Relaxed structures: Fm-3m CdF2(110) on I41/a BaWO4(001)

3 cells of CdF2(110) on 2 of BaWO4(001), with [001] along [100]; the film is strained by +4.3% and −1.7% in the plane and −0.6% along its normal. The learned potential PET-MAD placed the film on the substrate, for up to three pairs of terminations. DFT then relaxed up to 6 Å on each side of the interface, with the rest of the substrate held and the rest of the film rigid, and the same atoms of each slab alone.

The interface (12 Ba, 30 Cd, 60 F, 48 O and 12 W atoms), relaxed in r2SCAN+rVV10:
162
Lattice="5.609 0 0 0 11.2181 0 0 0 50.4" pbc="T T F"
O 4.385 2.014 6.985
O 1.208 3.602 6.985
O 4.385 7.623 6.985
O 1.208 9.211 6.985
Ba 2.805 5.607 7.905
Ba 2.805 11.217 7.905
W 5.605 2.802 7.99
W 5.605 8.411 7.99
O 0.81 1.493 8.924
O 4.795 4.106 8.935
O 0.81 7.102 8.924
O 4.795 9.715 8.935
O 3.533 1.507 10.061
O 2.076 4.098 10.059
O 3.533 7.116 10.061
O 2.076 9.707 10.059
Ba 0.001 0 11.047
W 2.805 2.803 11.049
Ba 0.001 5.609 11.047
W 2.805 8.412 11.049
O 1.509 2.088 12.046
O 4.1 3.521 12.046
O 1.509 7.697 12.046
O 4.1 9.13 12.046
O 4.1 0.717 13.187
O 1.509 4.892 13.187
O 4.1 6.326 13.187
O 1.509 10.501 13.187
W 2.804 0 14.186
Ba 0 2.804 14.186
W 2.804 5.609 14.186
Ba 0 8.414 14.186
O 2.088 1.295 15.186
O 3.521 4.314 15.186
O 2.088 6.904 15.186
O 3.521 9.923 15.186
O 4.892 1.295 16.327
O 0.717 4.314 16.327
O 4.892 6.904 16.327
O 0.717 9.923 16.327
W 0 0 17.327
Ba 2.804 2.804 17.327
W 0 5.609 17.327
Ba 2.804 8.414 17.327
O 1.295 0.717 18.326
O 4.314 4.892 18.326
O 1.295 6.326 18.326
O 4.314 10.501 18.326
O 4.314 2.088 19.467
O 1.295 3.521 19.467
O 4.314 7.697 19.467
O 1.295 9.13 19.467
Ba 2.838 0.076 20.42
Ba 2.785 5.522 20.435
W 0.003 2.799 20.485
W 0.002 8.412 20.463
O 0.742 1.468 21.412
O 4.921 4.136 21.458
O 0.765 7.161 21.496
O 4.83 9.653 21.485
O 3.799 1.741 22.442
O 2.04 9.752 22.389
O 3.536 7.01 22.47
O 1.913 3.895 22.571
W 2.799 8.416 23.297
W 2.901 2.799 23.564
Ba 0.019 5.708 23.686
Ba 0.007 11.166 23.668
O 1.727 1.79 24.444
O 4.055 9.084 24.366
O 1.582 7.843 24.452
O 3.725 4.08 24.594
F 4.264 1.614 25.067
F 0.929 5.807 26.156
F 1.417 10.375 26.165
F 3.963 6.685 26.287
Cd 2.942 8.641 26.404
Cd 2.721 0.976 26.472
Cd 2.837 4.788 26.493
F 4.169 10.476 26.692
F 1.723 2.93 26.822
F 4.364 4.586 28.131
Cd 0.06 6.531 28.098
F 1.488 8.33 28.067
F 4.187 1.377 28.209
Cd 0.162 10.245 28.199
F 4.34 8.397 28.301
F 1.403 0.859 28.379
Cd 0.241 2.879 28.427
F 1.552 4.855 28.507
F 4.503 6.527 30.1
F 1.656 10.233 30.128
F 4.461 10.39 30.09
Cd 3.037 0.979 30.151
F 1.706 2.831 30.194
F 4.482 2.916 30.249
Cd 3.043 4.758 30.2
F 1.689 6.683 30.229
Cd 3.051 8.441 30.176
F 1.662 0.997 32.046
F 4.466 0.997 32.046
Cd 0.26 2.867 32.046
F 1.662 4.737 32.046
F 4.466 4.737 32.046
Cd 0.26 6.606 32.046
F 1.662 8.476 32.046
F 4.466 8.476 32.046
Cd 0.26 10.346 32.046
Cd 3.064 0.997 33.936
F 1.662 2.867 33.936
F 4.466 2.867 33.936
Cd 3.064 4.737 33.936
F 1.662 6.606 33.936
F 4.466 6.606 33.936
Cd 3.064 8.476 33.936
F 1.662 10.346 33.936
F 4.466 10.346 33.936
F 1.662 0.997 35.825
F 4.466 0.997 35.825
Cd 0.26 2.867 35.825
F 1.662 4.737 35.825
F 4.466 4.737 35.825
Cd 0.26 6.606 35.825
F 1.662 8.476 35.825
F 4.466 8.476 35.825
Cd 0.26 10.346 35.825
Cd 3.064 0.997 37.715
F 1.662 2.867 37.715
F 4.466 2.867 37.715
Cd 3.064 4.737 37.715
F 1.662 6.606 37.715
F 4.466 6.606 37.715
Cd 3.064 8.476 37.715
F 1.662 10.346 37.715
F 4.466 10.346 37.715
F 1.663 0.997 39.596
F 4.466 0.997 39.597
Cd 0.26 2.866 39.559
F 1.663 4.736 39.596
F 4.466 4.736 39.597
Cd 0.26 6.605 39.559
F 1.663 8.475 39.596
F 4.466 8.476 39.597
Cd 0.26 10.345 39.559
F 1.695 2.865 41.435
F 4.437 2.866 41.434
F 1.695 6.605 41.435
F 4.437 6.605 41.434
F 1.695 10.344 41.435
F 4.437 10.345 41.434
Cd 3.066 0.996 41.589
Cd 3.066 4.736 41.589
Cd 3.066 8.475 41.589
Cd 0.26 2.868 43.187
Cd 0.26 6.607 43.187
Cd 0.26 10.347 43.187
F 1.565 0.996 43.395
F 4.561 0.999 43.4
F 1.565 4.736 43.395
F 4.561 4.738 43.4
F 1.565 8.475 43.395
F 4.561 8.477 43.4

The strained slab of Fm-3m CdF2(110) alone (30 Cd and 60 F atoms), relaxed in r2SCAN+rVV10:
90
Lattice="5.609 0 0 0 11.2181 0 0 0 30.24" pbc="T T F"
F 1.773 2.856 6.623
F 4.382 2.861 6.619
F 1.772 6.599 6.624
F 4.38 6.598 6.619
F 1.773 10.344 6.626
F 4.382 10.338 6.621
Cd 3.08 0.988 6.828
Cd 3.075 4.729 6.825
Cd 3.075 8.472 6.823
Cd 0.271 2.859 8.439
Cd 0.27 6.601 8.438
Cd 0.271 10.339 8.438
F 1.647 0.992 8.565
F 4.509 0.99 8.57
F 1.645 4.731 8.568
F 4.505 4.728 8.569
F 1.646 8.469 8.566
F 4.505 8.47 8.568
Cd 3.075 0.992 10.442
F 1.67 2.86 10.399
F 4.477 2.864 10.401
Cd 3.073 4.731 10.444
F 1.668 6.599 10.4
F 4.477 6.601 10.403
Cd 3.073 8.47 10.442
F 1.67 10.342 10.4
F 4.477 10.339 10.401
F 1.672 0.992 12.286
F 4.477 0.992 12.286
Cd 0.27 2.861 12.286
F 1.672 4.731 12.286
F 4.477 4.731 12.286
Cd 0.27 6.601 12.286
F 1.672 8.47 12.286
F 4.477 8.47 12.286
Cd 0.27 10.34 12.286
Cd 3.075 0.992 14.176
F 1.672 2.861 14.176
F 4.477 2.861 14.176
Cd 3.075 4.731 14.176
F 1.672 6.601 14.176
F 4.477 6.601 14.176
Cd 3.075 8.47 14.176
F 1.672 10.34 14.176
F 4.477 10.34 14.176
F 1.672 0.992 16.065
F 4.477 0.992 16.065
Cd 0.27 2.861 16.065
F 1.672 4.731 16.065
F 4.477 4.731 16.065
Cd 0.27 6.601 16.065
F 1.672 8.47 16.065
F 4.477 8.47 16.065
Cd 0.27 10.34 16.065
Cd 3.075 0.992 17.955
F 1.672 2.861 17.955
F 4.477 2.861 17.955
Cd 3.075 4.731 17.955
F 1.672 6.601 17.955
F 4.477 6.601 17.955
Cd 3.075 8.47 17.955
F 1.672 10.34 17.955
F 4.477 10.34 17.955
F 1.673 0.991 19.836
F 4.476 0.991 19.837
Cd 0.271 2.86 19.8
F 1.673 4.73 19.836
F 4.476 4.73 19.837
Cd 0.271 6.599 19.8
F 1.673 8.47 19.836
F 4.476 8.47 19.837
Cd 0.271 10.339 19.8
F 1.705 2.86 21.676
F 4.448 2.86 21.675
F 1.705 6.599 21.676
F 4.448 6.599 21.675
F 1.705 10.338 21.676
F 4.448 10.339 21.675
Cd 3.077 0.99 21.829
Cd 3.077 4.73 21.829
Cd 3.077 8.469 21.829
Cd 0.271 2.862 23.427
Cd 0.271 6.601 23.427
Cd 0.271 10.341 23.427
F 1.575 0.99 23.635
F 4.572 0.993 23.64
F 1.575 4.73 23.635
F 4.572 4.732 23.64
F 1.575 8.469 23.635
F 4.572 8.472 23.64
